Relaxed surfaces of BiTaO4 (Pnna)

Miller indices refer to the conventional cell with roughly a = 5.6 Å, b = 11.8 Å, c = 5.0 Å. A slab's termination, or an adsorbate's site, needn't be the most stable one. Unless it was free, the lattice is the bulk crystal's, which may come from another functional.

A (010) slab (8 Bi, 32 O and 8 Ta atoms), relaxed in r2SCAN with the first 26 atoms held:
48
Lattice="4.9846 0 0 0 5.6596 0 0 0 38.5018" pbc="T T F"
Bi 1.101 1.415 13.35
Bi 3.884 4.245 13.35
O 4.547 0.48 14.504
O 0.437 3.31 14.504
O 2.463 2.018 15.662
O 2.521 4.847 15.662
Ta 3.738 0.77 16.301
Ta 1.246 3.6 16.301
O 0.029 2.018 16.939
O 4.955 4.847 16.939
O 2.929 0.48 18.098
O 2.055 3.31 18.098
Bi 1.391 1.415 19.251
Bi 3.593 4.245 19.251
O 2.929 2.35 20.404
O 2.055 5.179 20.404
O 0.029 0.812 21.563
O 4.955 3.642 21.563
Ta 3.738 2.059 22.201
Ta 1.246 4.889 22.201
O 2.463 0.812 22.839
O 2.521 3.642 22.839
O 4.547 2.35 23.998
O 0.437 5.179 23.998
Bi 1.101 1.415 25.151
Bi 3.884 4.245 25.151
Bi 3.983 4.509 8.131
O 3.163 2.581 8.565
O 2.121 5.202 8.682
O 4.757 0.578 9.704
O 0.063 3.66 9.817
Ta 3.737 2.074 10.302
Ta 1.376 5.003 10.452
O 2.301 1 11.024
O 2.602 3.732 11.052
O 4.583 2.342 12.121
O 0.466 5.18 12.231
O 4.519 0.48 26.271
O 0.402 3.317 26.381
O 2.382 1.927 27.45
O 2.684 4.66 27.477
Ta 3.608 0.656 28.05
Ta 1.248 3.586 28.2
O 4.921 2 28.685
O 0.228 5.082 28.798
O 2.863 0.457 29.82
O 1.821 3.078 29.937
Bi 1.002 1.151 30.371
